Relaxed structures: amorphous SiO2/HfO2 with an oxide layer of 75% Ta and 25% C

Each slab has the added oxide between SiO2 below and HfO2 above. Learned potentials melted, quenched and relaxed it. DFT then relaxed only its middle, for up to 12 steps.

A slab (C2Hf24O115Si24Ta6), relaxed in r2SCAN:
171
Lattice="10.5 0 0 0 10.5 0 0 0 30" pbc="T T F"
O 7.487 4.775 5.238
O 4.785 4.361 5.347
O 6.222 2.207 5.51
O 2.153 3.563 5.707
O 9.976 4.324 5.671
O 9.567 6.902 5.703
Si 6.265 3.812 5.796
O 1.538 8.068 5.923
O 0.274 1.742 5.997
Si 8.825 5.439 6.001
O 9.984 9.557 6.092
O 6.051 10.086 6.07
O 8.296 1.01 6.163
Si 0.625 3.317 6.241
Si 3.409 4.463 6.23
O 2.889 5.972 6.252
O 4.306 8.141 6.327
Si 10.488 8.053 6.441
Si 6.728 1.001 6.494
Si 9.77 0.587 6.584
Si 2.859 7.511 6.691
Si 5.507 8.925 7.073
O 6.395 3.799 7.417
O 8.242 5.737 7.487
O 6.797 7.999 7.511
O 0.604 3.731 7.795
O 3.838 4.085 7.764
O 6.477 1.127 8.122
O 0.049 7.833 8.093
O 9.853 0.628 8.191
Si 7.15 6.618 8.304
O 2.609 7.785 8.275
Si 5.287 4.387 8.426
O 4.895 9.647 8.391
O 5.663 5.964 8.492
Si 1.27 8.177 9.086
Si 5.802 0.181 9.275
Si 0.837 3.483 9.382
O 1.336 9.77 9.385
Si 0.323 0.51 9.494
O 1.159 1.914 9.645
O 7.609 7.008 9.809
O 5.376 3.623 9.853
O 9.816 3.65 10.075
O 1.713 4.648 10.079
O 7.18 10.24 10.075
O 4.754 0.745 10.345
C 8.617 3.324 10.345
O 0.996 7.239 10.349
O 8.173 2.134 10.447
O 7.814 4.29 10.499
O 9.814 0.197 10.726
Si 8.26 0.511 10.991
O 5.387 8.065 10.973
Si 1.744 6.005 11.077
Si 6.63 7.042 11.111
Si 6.22 4.104 11.158
O 5.865 5.636 11.34
O 3.203 6.609 11.443
O 3.342 9.325 11.747
Si 4.09 0.29 11.777
Si 4.089 7.889 11.978
O 3.048 1.453 12.152
O 0.926 5.623 12.39
O 7.915 0.416 12.525
O 6.387 3.279 12.465
O 7.408 7.3 12.48
O 5.297 0.15 12.824
O 1.644 3.338 13.347
O 4.605 7.628 13.504
Si 6.695 0.222 13.633
Si 2.797 2.212 13.589
Si 1.272 4.85 13.788
O 4.171 2.898 14.052
Ta 6.708 7.372 14.286
O 6.912 9.264 14.316
O 2.583 5.596 14.422
Hf 6.019 3.345 14.544
O 5.647 5.56 14.535
O 2.233 1.04 14.564
O 6.72 1.469 14.61
O 10.438 4.956 14.68
O 8.286 6.728 14.979
Ta 3.973 6.451 15.39
O 7.941 3.788 15.646
Ta 9.055 5.19 16.022
O 2.836 7.886 16.031
O 5.685 7.543 16.079
O 2.423 3.017 16.186
Ta 2.072 1.133 16.474
O 5.495 3.251 16.505
O 0.82 10.134 16.578
O 3.583 0.294 16.944
O 3.831 5.472 16.933
O 7.742 9.162 17.212
O 7.825 0.851 17.345
Ta 1.566 8.532 17.288
O 10.303 4.872 17.369
O 7.791 6.07 17.365
O 0.104 7.471 17.374
Hf 3.744 3.44 17.582
Ta 6.808 7.529 17.8
C 8.174 10.224 17.828
Hf 6.922 2.571 17.903
O 2.247 1.901 18.443
O 8.408 3.653 18.538
O 4.99 2.031 18.614
O 2.16 7.067 18.807
O 8.94 10.132 18.825
O 2.221 4.498 18.946
Hf 0.5 5.829 18.948
O 5.273 7.156 18.864
O 2.109 9.564 18.875
O 5.151 4.428 18.98
O 5.309 9.794 18.963
Hf 3.719 0.502 19.202
Hf 3.787 5.897 19.493
O 7.576 7.764 19.54
O 7.071 2.093 19.983
O 10.494 7.429 20.184
Hf 8.748 3.227 20.447
O 0.008 2.163 20.453
Hf 1.732 3.039 20.455
Hf 5.447 8.622 20.492
Hf 8.995 8.89 20.543
Hf 5.372 3.197 20.577
Hf 1.858 8.462 20.582
O 3.55 2.027 20.677
O 0.145 4.693 20.653
O 3.672 7.359 20.849
O 3.646 9.847 20.968
O 7.113 4.419 21.071
O 3.715 4.618 21.063
O 7.156 9.692 21.094
O 0.259 9.777 21.052
O 5.403 3.394 22.649
O 8.898 3.396 22.648
O 5.399 8.645 22.648
O 1.901 3.397 22.651
O 1.905 8.647 22.655
O 8.9 8.645 22.651
O 1.901 0.675 22.847
O 5.399 0.673 22.847
O 8.9 0.672 22.845
O 1.901 5.925 22.845
O 5.401 5.922 22.843
O 8.901 5.924 22.845
Hf 0.15 4.812 23.133
Hf 3.651 4.81 23.131
Hf 7.15 4.81 23.132
Hf 0.15 10.062 23.136
Hf 3.65 10.06 23.136
Hf 7.148 10.06 23.133
Hf 1.9 2.148 24.235
Hf 5.4 2.148 24.236
Hf 8.899 2.148 24.233
Hf 1.902 7.396 24.237
Hf 5.401 7.397 24.233
Hf 8.901 7.397 24.236
O 0.147 3.444 24.606
O 3.652 3.443 24.607
O 7.15 3.444 24.609
O 0.15 8.693 24.611
O 3.654 8.692 24.613
O 7.148 8.694 24.608
O 0.15 1.003 24.66
O 3.648 1.001 24.662
O 7.151 1.002 24.658
O 3.652 6.249 24.658
O 0.152 6.251 24.659
O 7.151 6.251 24.657

A slab (C2Hf24O115Si24Ta6), relaxed in r2SCAN:
171
Lattice="10.5 0 0 0 10.5 0 0 0 30" pbc="T T F"
O 8.751 1.072 5.288
O 0.899 1.515 5.405
O 9.747 3.645 5.496
O 7.981 8.925 5.566
O 6.188 0.344 5.766
O 3.649 1.097 5.82
O 9.071 6.394 5.772
Si 9.928 2.061 5.876
Si 7.746 10.481 6.005
O 7.373 4.471 6.144
Si 8.949 4.845 6.277
Si 2.13 1.106 6.403
Si 8.864 7.868 6.447
O 10.311 8.581 6.526
Si 5.07 1.144 6.618
O 5.533 2.681 6.784
O 1.906 10.106 6.98
Si 6.373 3.944 7.295
O 9.815 1.931 7.505
O 2.064 2.247 7.537
O 8.029 0.079 7.611
O 5.334 5.141 7.636
Si 0.784 9.171 7.663
O 9.45 4.824 7.834
O 8.181 7.773 7.932
O 4.922 0.519 8.118
O 1.421 7.861 8.349
Si 9.256 0.728 8.444
O 7.304 3.575 8.589
O 10.433 10.126 8.675
O 3.167 4.187 8.785
Si 4.35 5.271 8.904
Si 2.384 2.801 9
O 3.718 6.763 8.984
Si 8.445 4.646 9.117
Si 7.713 7.51 9.439
O 7.515 5.92 9.514
Si 2.23 7.136 9.526
Si 4.626 0.98 9.661
O 3.12 1.568 9.765
O 8.802 1.248 9.885
O 1.126 3.199 9.933
O 1.305 5.855 9.88
O 6.439 8.395 9.886
O 5.562 2.199 10.165
O 5.065 4.797 10.292
O 9.453 4.447 10.352
O 8.834 7.927 10.505
Si 0.564 4.587 10.582
O 4.84 10.242 10.683
O 2.527 8.16 10.754
Si 5.381 3.469 11.169
Si 6.107 9.359 11.16
Si 8.741 0.637 11.369
O 9.915 9.951 11.617
O 7.327 10.393 11.553
O 0.36 7.537 11.941
Si 9.501 8.348 11.889
O 6.785 3.637 11.974
O 0.863 4.737 12.144
Si 1.853 8.083 12.224
O 4.232 3.136 12.272
O 9.471 1.617 12.424
O 5.84 8.463 12.472
O 1.946 2.006 12.732
O 5.488 5.828 12.826
O 1.732 9.573 12.883
Ta 0.652 0.703 12.989
O 2.457 6.819 13.03
O 8.746 5.387 13.325
O 8.776 8.239 13.286
Si 3.124 2.941 13.436
Si 1.526 5.503 13.429
Ta 7.05 4.809 13.469
Si 5.724 7.257 13.549
O 2.573 4.368 13.94
O 0.454 5.975 14.509
O 6.98 6.748 14.48
O 4.522 7.681 14.553
O 0.312 0.906 14.714
O 3.625 2.189 14.765
Hf 9.188 6.898 14.79
O 6.959 3.824 15.049
O 0.07 8.461 15.391
O 6.075 9.815 15.633
O 3.452 10.248 15.856
Ta 4.371 8.641 16.134
O 8.731 0.256 16.359
O 8.884 5.642 16.53
C 0.432 8.815 16.541
Ta 3.52 1.485 16.575
O 9.372 2.902 16.59
C 4.054 5.004 16.64
O 5.2 5.214 16.587
O 8.319 8.044 16.634
Ta 10.406 1.337 16.691
O 2.912 4.822 16.665
O 1.716 2.047 16.833
Hf 7.769 4.001 16.85
O 0.899 9.946 16.815
O 5.195 2.204 16.936
Ta 7.345 9.68 16.927
O 3.007 7.709 16.98
O 5.653 8.213 17.497
O 0.328 7.951 17.553
Hf 9.018 6.877 18.196
O 6.835 0.234 18.489
O 3.873 0.559 18.485
O 10.264 1.029 18.509
O 7.179 3.114 18.562
O 7.339 5.659 18.614
Hf 2.107 7.018 18.68
O 0.271 5.93 18.768
O 3.85 3.29 18.905
O 4.004 6.184 18.929
Hf 5.444 2.049 19.007
Hf 5.835 7.128 19.236
O 7.827 8.267 19.263
O 2.475 8.553 19.719
O 1.302 3.163 20.035
Hf 0.161 1.577 20.308
Hf 7.467 4.306 20.334
Hf 3.941 4.608 20.312
O 5.383 8.719 20.284
Hf 7.205 9.932 20.334
Hf 3.608 10.061 20.253
O 9.236 3.258 20.407
Hf 0.232 4.744 20.401
O 5.667 3.362 20.61
O 5.506 0.692 20.729
O 2.092 5.75 20.692
O 8.862 0.533 20.829
O 1.982 0.657 20.825
O 5.661 5.84 20.809
O 8.924 5.823 20.778
O 0.255 4.63 22.468
O 3.747 4.622 22.465
O 7.248 4.623 22.463
O 0.247 9.879 22.463
O 3.749 9.874 22.461
O 7.253 9.873 22.461
O 0.25 1.907 22.654
O 3.75 1.9 22.657
O 7.252 1.899 22.657
O 3.75 7.149 22.659
O 7.252 7.149 22.658
O 0.252 7.155 22.657
Hf 1.998 0.788 22.943
Hf 5.5 0.786 22.945
Hf 9.002 0.787 22.946
Hf 5.5 6.036 22.948
Hf 9.002 6.038 22.947
Hf 2 6.036 22.952
Hf 0.251 3.373 24.049
Hf 3.749 3.371 24.048
Hf 7.251 3.371 24.046
Hf 0.251 8.625 24.047
Hf 3.751 8.622 24.045
Hf 7.252 8.622 24.046
O 2.001 4.666 24.428
O 5.499 4.664 24.421
O 8.998 4.665 24.418
O 1.999 9.917 24.416
O 5.5 9.915 24.417
O 8.999 9.915 24.421
O 1.998 2.223 24.472
O 5.501 2.223 24.471
O 9.002 2.224 24.474
O 2.001 7.476 24.475
O 5.501 7.474 24.472
O 9.002 7.474 24.474

A slab (C2Hf24O115Si24Ta6), relaxed in r2SCAN:
171
Lattice="10.5 0 0 0 10.5 0 0 0 31" pbc="T T F"
O 8.5 3.417 5.366
O 6.526 1.433 5.885
Si 7.221 2.867 6.286
O 3.839 0.305 6.454
O 5.876 3.805 6.499
Si 9.366 3.855 6.756
Si 5.399 0.698 6.851
O 9.153 5.465 6.908
O 0.466 3.497 6.976
O 6.089 9.77 7.119
O 1.533 9.385 7.305
Si 2.679 0.043 7.602
O 8.234 2.994 7.638
O 3.312 3.668 7.599
O 7.688 7.738 7.696
O 1.906 1.447 7.834
Si 4.943 3.433 7.809
Si 1.785 3.06 7.901
O 5.182 1.82 8.041
Si 8.811 6.591 8.029
O 10.291 7.312 8.221
Si 6.584 8.789 8.286
Si 1.046 8.331 8.484
O 2.461 7.602 8.928
O 5.242 8.067 8.909
O 3.459 9.999 8.948
O 5.672 4.279 8.989
O 8.081 5.749 9.226
O 7.314 9.8 9.335
O 1.367 3.552 9.397
Si 3.756 8.474 9.48
O 0.505 9.265 9.698
Si 6.796 5.026 9.932
O 8.675 8.004 10.6
O 5.857 6.029 10.836
Si 7.88 9.436 10.783
Si 1.498 3.704 10.999
Si 10.122 8.752 10.96
O 7.573 4.131 11.068
O 3.693 8.514 11.106
O 1.387 5.307 11.259
O 2.872 3.026 11.528
O 9.249 10.094 11.469
O 6.574 9.677 11.652
O 0.29 2.956 11.793
O 5.071 1.621 11.875
O 0.503 7.778 11.873
O 9.487 5.703 12.302
Si 0.533 6.202 12.314
Si 5.524 5.759 12.415
Si 5.787 0.306 12.516
Si 4.14 2.828 12.514
Si 8.189 4.742 12.462
O 4.806 4.306 12.623
Si 3.914 8.465 12.724
O 4.633 7.003 12.974
O 6.979 5.596 13.155
O 4.731 9.809 13.213
Si 10.197 2.82 13.302
O 7.012 0.921 13.387
O 8.706 3.493 13.353
O 2.581 8.683 13.638
O 9.964 1.246 13.665
O 1.269 6.042 13.731
O 3.778 2.292 13.999
Ta 8.481 0.35 14.411
O 0.665 3.549 14.364
O 9.123 9.08 14.627
Si 2.409 9.175 15.209
O 5.912 7.922 15.259
O 2.907 0.222 15.413
Ta 0.801 5.191 15.427
Si 3.638 1.664 15.493
O 6.771 9.992 15.516
O 10.172 6.724 15.619
O 8.374 1.47 15.85
Si 9.95 8.305 15.841
O 0.876 9.088 15.753
C 6.176 8.95 15.92
O 3.262 8.129 16.068
O 5.146 1.497 16.169
O 2.909 2.757 16.422
O 2.255 5.331 16.552
O 10.091 4.282 16.656
O 7.087 3.565 16.828
Hf 4.614 7.041 16.934
Ta 6.803 1.638 17.038
O 9.057 8.424 17.181
O 5.758 8.928 17.196
O 4.748 4.947 17.501
O 6.725 6.626 17.559
O 7.498 0.113 17.972
Ta 3.072 3.874 18.012
Ta 6.719 4.866 18.144
Ta 9.91 3.775 18.444
O 9.054 2.161 18.454
Hf 7.556 8.605 18.457
O 1.292 3.636 18.609
O 4.131 7.369 18.736
O 8.523 5.077 18.782
O 6.362 2.147 18.886
O 3.773 2.418 18.866
O 0.667 6.483 19.848
O 8.735 9.48 19.819
Hf 8.088 0.975 19.867
O 3.321 4.867 19.883
O 6.106 4.928 19.991
O 3.303 10.384 20.038
Hf 4.703 1.213 20.19
C 1.37 7.466 20.233
O 6.553 7.73 20.163
O 0.989 8.683 20.173
O 6.289 10.451 20.209
Hf 4.685 6.532 20.416
O 9.998 3.924 20.513
O 9.933 0.987 20.837
O 2.513 7.309 20.852
O 7.751 2.43 21.352
O 4.683 2.738 21.514
Hf 9.939 5.776 21.482
O 9.348 7.586 21.609
Hf 2.973 9.305 21.612
Hf 9.925 9.454 21.55
Hf 6.479 3.879 21.742
Hf 2.956 3.978 21.677
Hf 6.344 9.109 21.693
O 1.611 2.523 21.796
O 4.635 7.971 21.821
Hf 10.205 2.552 21.933
O 8.14 5.084 22.22
O 4.684 5.201 22.203
O 8.103 10.183 22.244
O 4.71 10.447 22.198
O 1.222 5.22 22.253
O 1.235 10.142 22.291
O 2.954 9.118 23.845
O 6.453 9.121 23.849
O 2.952 3.866 23.854
O 6.449 3.87 23.856
O 9.955 3.873 23.852
O 9.953 9.123 23.853
O 2.955 1.144 24.047
O 6.455 1.149 24.042
O 9.955 1.149 24.039
O 2.953 6.392 24.041
O 6.455 6.396 24.044
O 9.952 6.4 24.05
Hf 1.204 0.032 24.331
Hf 4.705 0.031 24.331
Hf 8.205 0.032 24.332
Hf 1.2 5.281 24.336
Hf 4.703 5.277 24.335
Hf 8.204 5.284 24.337
Hf 2.954 2.615 25.438
Hf 6.455 2.615 25.437
Hf 9.955 2.616 25.434
Hf 2.955 7.865 25.428
Hf 6.455 7.868 25.432
Hf 9.954 7.87 25.438
O 1.2 3.908 25.81
O 4.699 3.91 25.814
O 8.206 3.908 25.807
O 1.206 9.16 25.804
O 4.703 9.16 25.803
O 8.203 9.162 25.805
O 1.202 1.466 25.86
O 4.707 1.468 25.859
O 8.205 1.467 25.86
O 1.206 6.719 25.861
O 4.704 6.719 25.855
O 8.202 6.72 25.866

A slab (C2Hf24O115Si24Ta6), relaxed in r2SCAN:
171
Lattice="10.5 0 0 0 10.5 0 0 0 30" pbc="T T F"
O 1.021 2.878 5.393
O 8.848 3.365 5.373
O 9.662 0.844 5.524
O 8.934 8.699 5.521
O 3.728 3.622 5.559
O 1.872 5.429 5.58
O 8.555 5.945 5.603
O 5.6 1.878 5.861
Si 10.038 2.383 5.913
O 6.349 4.383 5.855
Si 2.183 3.877 5.989
Si 7.954 4.515 6.119
O 3.03 7.819 6.207
Si 5.149 3.364 6.307
Si 9.135 7.288 6.322
Si 8.817 10.15 6.255
O 4.617 9.996 6.376
O 7.244 10.468 6.372
Si 1.817 6.752 6.535
O 0.26 7.228 6.5
Si 5.798 0.552 6.752
Si 4.233 8.568 7.042
O 5.679 7.827 7.237
O 10.024 2.492 7.541
O 2.139 3.711 7.609
O 8.171 4.303 7.735
O 8.223 7.359 7.681
O 9.385 9.998 7.757
O 4.959 3.397 7.935
O 2.187 6.271 8.047
O 5.723 0.973 8.334
Si 6.803 7.678 8.406
Si 9.48 3.697 8.483
O 0.044 4.913 8.585
Si 1.66 4.864 8.642
O 3.749 8.803 8.556
O 1.15 9.013 8.554
Si 10.202 9.527 9.038
Si 5.206 2.296 9.094
O 6.376 6.403 9.303
O 6.837 9.015 9.299
Si 2.463 8.749 9.514
O 3.822 1.9 9.807
O 0.051 0.367 9.937
O 9.226 3.253 10.012
O 2.412 4.83 10.065
O 9.217 8.709 10.111
O 6.24 2.835 10.212
O 2.194 7.463 10.48
O 2.765 9.978 10.483
Si 7.677 8.924 10.694
Si 3.239 0.932 10.949
Si 6.053 6.418 10.885
Si 2.874 6.09 11.011
O 4.446 6.421 11.104
Si 0.51 0.759 11.444
O 1.886 1.634 11.456
O 6.946 7.645 11.484
Si 9.414 3.234 11.635
O 6.559 5.091 11.582
Si 6.515 3.501 11.663
O 7.304 10.124 11.714
O 4.319 0.69 12.12
O 9.994 1.814 12.108
O 10.265 4.537 12.133
O 7.942 3.148 12.302
O 0.656 9.925 12.334
O 2.317 5.529 12.449
O 5.381 3.04 12.719
Si 0.752 5.428 13.09
O 8.99 8.81 13.157
Si 4.811 1.626 13.344
O 0.32 6.946 13.302
Ta 7.375 9.553 13.643
Ta 0.302 8.849 13.879
O 6.013 0.756 14.041
O 3.545 2.194 14.162
O 4.548 5.652 14.275
O 2.237 8.442 14.335
Hf 3.178 4.169 14.353
O 1.167 4.549 14.395
O 6.675 8.109 14.598
O 8.256 0.207 14.81
O 4.308 8.443 14.991
O 0.668 10.419 15.009
C 3.138 8.861 15.143
Ta 5.431 6.739 15.506
O 9.873 8.363 15.563
Ta 7.254 1.625 15.669
O 5.663 2.605 15.792
O 1.279 2.418 15.914
O 9.691 5.497 15.934
O 8.59 2.845 15.967
O 6.717 5.537 16.089
O 2.909 9.709 16.08
O 3.324 4.208 16.23
Ta 1.559 0.672 16.484
Hf 10.455 3.806 16.533
O 1.551 6.779 16.697
Ta 10.219 7.101 16.827
O 4.482 6.746 17.099
O 7.053 0.633 17.252
Hf 4.403 2.969 17.347
Hf 7.575 4.891 17.804
O 8.52 6.755 17.837
O 0.408 0.518 17.87
O 3.35 1.311 17.861
O 8.326 9.432 17.906
O 1.151 4.491 17.999
C 8.027 0.117 18.084
Hf 2.713 5.989 18.159
O 6.152 3.413 18.302
O 9.302 3.982 18.268
O 0.038 7.964 18.594
O 3.849 4.391 18.679
O 8.473 0.944 18.905
O 2.979 7.873 19.06
O 6.862 5.565 19.492
O 6.644 8.354 19.465
Hf 8.522 7.822 19.567
Hf 10.365 0.882 19.931
Hf 3.053 1.045 19.91
O 1.46 2.259 19.861
Hf 0.171 4.37 19.886
Hf 5.343 4.37 20.041
O 1.581 5.989 19.956
Hf 4.858 8.024 20.003
O 1.583 10.084 20.122
Hf 1.234 8.058 20.156
O 9.47 6.134 20.442
O 4.298 2.549 20.482
O 9.576 2.692 20.532
O 4.391 6.118 20.527
O 9.514 9.451 20.478
O 4.189 9.809 20.505
O 0.272 0.894 22.111
O 5.524 0.897 22.131
O 0.272 4.389 22.115
O 5.522 4.396 22.13
O 0.272 7.895 22.113
O 5.525 7.891 22.129
O 2.996 0.893 22.318
O 8.243 0.89 22.315
O 2.998 4.389 22.321
O 8.243 4.392 22.308
O 2.999 7.894 22.32
O 8.244 7.89 22.305
Hf 4.114 2.641 22.616
Hf 9.361 2.642 22.593
Hf 4.115 6.143 22.613
Hf 9.363 6.141 22.593
Hf 4.113 9.644 22.613
Hf 9.361 9.641 22.592
Hf 1.52 0.891 23.701
Hf 6.779 0.889 23.712
Hf 1.524 4.388 23.703
Hf 6.78 4.391 23.71
Hf 1.524 7.892 23.701
Hf 6.781 7.888 23.708
O 0.229 2.64 24.068
O 2.672 2.638 24.137
O 5.485 2.645 24.09
O 7.928 2.642 24.126
O 0.231 6.142 24.067
O 2.67 6.141 24.13
O 5.484 6.142 24.089
O 7.928 6.141 24.124
O 0.228 9.647 24.067
O 2.669 9.641 24.134
O 5.484 9.644 24.084
O 7.927 9.635 24.126

A slab (C2Hf24O115Si24Ta6), relaxed in r2SCAN:
171
Lattice="10.5 0 0 0 10.5 0 0 0 30" pbc="T T F"
O 0.058 4.29 5.12
O 0.013 8.662 5.112
O 9.067 2.102 5.229
O 8.322 10.027 5.191
O 1.52 6.485 5.363
O 8.272 7.332 5.386
O 6.614 1.457 5.51
O 2.605 4.09 5.485
O 2.578 8.879 5.452
O 8.034 4.657 5.582
Si 9.26 3.594 5.789
Si 1.286 8.006 5.841
Si 9.034 8.709 5.762
Si 8.101 0.973 5.865
Si 1.323 4.971 5.86
O 4.821 10.1 5.875
O 4.25 2.17 5.969
O 4.728 7.453 6.006
O 4.949 4.838 6.308
Si 3.943 8.838 6.302
Si 5.319 1.043 6.365
Si 3.852 3.66 6.398
Si 8.076 6.075 6.389
Si 5.199 6.271 7.012
O 6.773 6.34 7.273
O 9.481 3.463 7.406
O 9.126 8.83 7.386
O 8.233 0.871 7.488
O 1.112 4.947 7.488
O 9.29 6.03 7.471
O 1.049 8.034 7.453
O 3.565 8.89 7.881
O 5.707 0.946 7.956
O 3.523 3.583 7.958
Si 10.117 4.784 8.11
Si 10.39 8.672 8.389
O 4.507 6.543 8.46
Si 7.152 0.854 8.707
O 1.491 1.993 8.735
O 0.357 10.105 8.981
Si 3.838 7.881 9.118
Si 2.754 2.939 9.171
O 10.084 7.71 9.641
Si 0.701 0.976 9.742
O 7.383 2.153 9.652
O 10.039 4.68 9.684
O 7.341 10.05 9.691
O 3.749 2.004 10.061
O 2.283 4.146 10.14
O 2.616 7.369 10.062
O 4.682 8.831 10.127
O 9.873 1.678 10.297
Si 8.432 2.083 10.904
O 1.685 0.718 11.023
Si 9.877 7.641 11.244
Si 9.686 4.672 11.262
Si 7.575 9.856 11.318
Si 3.085 1.452 11.439
O 8.522 3.575 11.546
O 5.951 6.01 11.575
O 9.245 6.19 11.628
O 8.815 8.824 11.617
Si 2.095 4.216 11.745
Si 2.418 7.243 11.675
Si 4.635 9.29 11.676
O 7.902 0.864 11.847
O 4.059 0.289 12.012
O 0.873 7.731 11.953
O 0.515 4.248 12.077
O 6.222 9.296 12.062
C 5.81 5.021 12.168
O 2.671 5.699 12.188
O 2.778 2.824 12.329
O 3.583 8.205 12.408
O 5.655 4.036 12.758
O 9.787 1.776 13.701
O 8.319 9.873 14.311
O 9.173 7.085 14.495
O 4.926 10.012 14.657
O 6.044 7.687 14.815
C 4.851 0.693 15.124
Ta 9.501 0.773 15.071
O 0.952 5.215 15.217
Ta 7.803 8.27 15.168
O 3.771 1.316 15.305
O 5.937 1.316 15.512
Ta 4.277 8.249 15.536
O 4.103 4.334 15.629
O 3.322 6.697 15.665
O 2.578 9.207 15.801
O 0.787 0.998 15.901
O 8.691 4.539 15.906
Ta 9.831 6.005 15.97
Ta 2.467 4.985 16.315
O 9.967 9.439 16.255
O 8.548 1.721 16.455
Hf 4.592 2.768 16.672
O 8.279 7.164 16.779
O 7.383 9.437 16.752
Ta 1.284 10.002 16.878
O 2.305 3.174 17.071
O 0.351 7.162 17.192
O 6.447 3.267 17.321
O 4.805 8.476 17.267
Hf 7.019 0.775 17.483
Hf 8.7 3.565 17.675
O 10.334 4.814 17.844
O 5.067 0.915 17.887
Hf 9.043 8.671 17.998
O 2.335 5.435 18.161
O 2.271 0.3 18.307
O 0.424 9.231 18.57
O 4.301 3.274 18.701
Hf 1.317 3.539 18.942
O 7.616 2.09 18.989
O 10.059 2.497 18.973
O 8.271 10.287 18.997
O 7.835 4.699 19.106
Hf 0.861 6.634 19.141
O 2.631 7.755 19.193
Hf 4.525 8.215 19.19
O 9.277 7.207 19.416
Hf 3.821 1.343 19.478
Hf 6.153 3.385 19.465
O 6.302 7.459 19.617
O 3.916 9.855 19.991
O 2.221 2.289 20.185
Hf 1.725 9.619 20.157
Hf 8.94 1.324 20.328
Hf 7.734 6.357 20.341
O 0.954 4.949 20.439
O 5.398 1.743 20.601
O 0.164 0.404 20.696
O 6.111 4.913 20.796
O 0.894 7.91 20.91
O 7.597 2.157 21.74
O 9.976 2.728 21.93
O 2.306 10.358 21.998
O 9.515 5.977 22.078
O 7.375 7.118 22.209
O 3.958 6.332 22.325
O 7.547 9.949 22.265
O 4.863 9.707 22.407
Hf 0.751 1.156 22.606
Hf 0.466 4.501 22.571
Hf 5.45 4.814 22.592
Hf 5.892 1.052 22.674
O 4.755 2.892 22.747
Hf 0.358 7.763 22.828
O 10.4 9.732 22.943
O 1.778 3.052 23.098
Hf 6.029 8.236 23.354
Hf 8.449 2.737 23.517
O 7.083 4.232 23.638
O 1.394 5.958 23.577
Hf 8.238 6.045 23.734
Hf 3.237 9.872 23.809
O 5.96 6.308 24.04
O 1.941 8.286 24.035
Hf 8.622 10.016 23.975
O 9.77 1.288 24.127
Hf 3.248 6.545 24.14
O 7.272 1.194 24.182
Hf 3.364 2.643 24.18
O 9.546 4.426 24.159
O 9.321 7.705 24.22
O 2.043 0.934 24.339
O 4.556 0.953 24.3
O 4.326 8.258 24.573
O 3.695 4.593 24.654
O 7.088 8.994 24.747
